Trigonal Ca6Sb3Br2Cl from first principles

Ca6Sb3Br2Cl was derived from Ca2AsCl (P3m1; itself a randomly generated crystal) by replacing 66.7% of the Cl by Br in an ordered pattern, then replacing As by Sb.

The geometry is from r2SCAN (VASP, 450 eV cutoff) under symmetry constraints. Single-point runs followed with the hybrid PBE0@PBE (GPAW). Values from PBEsol (GPAW) and the machine-learned potential PET-OMAD-S follow a separate relaxation.

Computing times, on virtual CPUs of a shared server
Method | k-points | One run
r2SCAN (VASP) | 3×4×4 | not given
r2SCAN (GPAW) | 3×4×4 | 45 min on 8 CPUs
PBEsol (GPAW) | 3×4×4 | 11 min on 2 CPUs
LAK (VASP) | 3×4×4 | not given
PBE0@PBE (GPAW) | 2×2×2 | 2.7 min on 4 CPUs
PET-OMAD-S | n/a | under 1 s on 1 CPU
One run is the wall time to compute the 12-atom cell from scratch, at fixed geometry with those k-points, plus any analysis of its bands, orbitals and charges, which differs between methods.

The formation energy's elemental references include the Br2 molecule.

The crystal is trigonal (P31m). Its primitive cell in extended XYZ format, in Å:
12
Lattice="0 0 7.5747 6.9944 -4.0382 0 0 8.0765 0" pbc="T T T"
Br 0 0 0.13
Br 2.331 4.038 0.13
Cl 4.663 0 0.137
Ca 0 0 4.822
Ca 2.331 4.038 4.822
Ca 4.663 0 4.929
Ca 6.957 1.325 1.783
Ca 2.368 1.325 1.783
Ca 4.663 -2.649 1.783
Sb 2.341 -1.341 3.441
Sb 4.663 2.681 3.441
Sb 6.985 -1.341 3.441

Property | r2SCAN | PBE0@PBE | PBEsol | PET-OMAD-S
Band gap (eV) | 1.85 | 2.69 | 1.42 | n/a
Formation energy (eV/atom) | −1.654 | n/a | −1.442 | −1.447
Volume per atom (Å³) | 35.66 | n/a | 34.30 | 34.07
Bulk modulus (GPa) | n/a | n/a | n/a | 30
Harmonic-mean electron mass (m_e) | 0.352 | n/a | 0.310 | n/a

In r2SCAN the gap is nearly direct; the valence edge is mainly Sb p.

At 0 K, PET-OMAD-S finds no imaginary vibration at the zone centre.